Relaxed crystal structures

PdF2 (P-31m), relaxed in r2SCAN:
{"group": "P-31m", "cell": {"a": 5.526, "c": 4.635}, "sites": [["Pd", "1a", 0, 0, 0], ["Pd", "2d", "1/3", "2/3", 0.5], ["F", "6k", 0.3295, 0, 0.2538]]}

PdF2 (Im-3m), relaxed in r2SCAN:
{"group": "Im-3m", "cell": {"a": 8.455}, "sites": [["Pd", "12d", 0.25, 0, 0.5], ["F", "24h", 0, 0.2655, 0.2655]]}

PdF2 (P21/c), relaxed in r2SCAN:
{"group": "P2_1/c", "cell": {"a": 8.271, "b": 5.244, "c": 5.444, "beta": 100.68}, "sites": [["Pd", "2a", 0, 0, 0], ["Pd", "4e", 0.3251, -0.002, 0.5888], ["F", "4e", 0.0976, 0.8466, 0.3683], ["F", "4e", 0.2269, 0.1537, 0.8991], ["F", "4e", 0.4307, 0.8402, 0.2827]]}

PdF2 (R-3m), relaxed in r2SCAN:
{"group": "R-3m", "cell": {"a": 3.902, "c": 8.535}, "sites": [["Pd", "3a", 0, 0, 0], ["F", "6c", 0, 0, 0.2543]]}

PdF2 (Immm), relaxed in r2SCAN:
{"group": "Immm", "cell": {"a": 8.179, "b": 7.836, "c": 8.257}, "sites": [["Pd", "8k", 0.25, 0.25, 0.25], ["Pd", "2b", 0, 0.5, 0.5], ["Pd", "2d", 0.5, 0, 0.5], ["F", "8n", 0.3256, 0.1777, 0], ["F", "8l", 0, 0.3158, 0.1681], ["F", "8m", 0.1877, 0, 0.307]]}
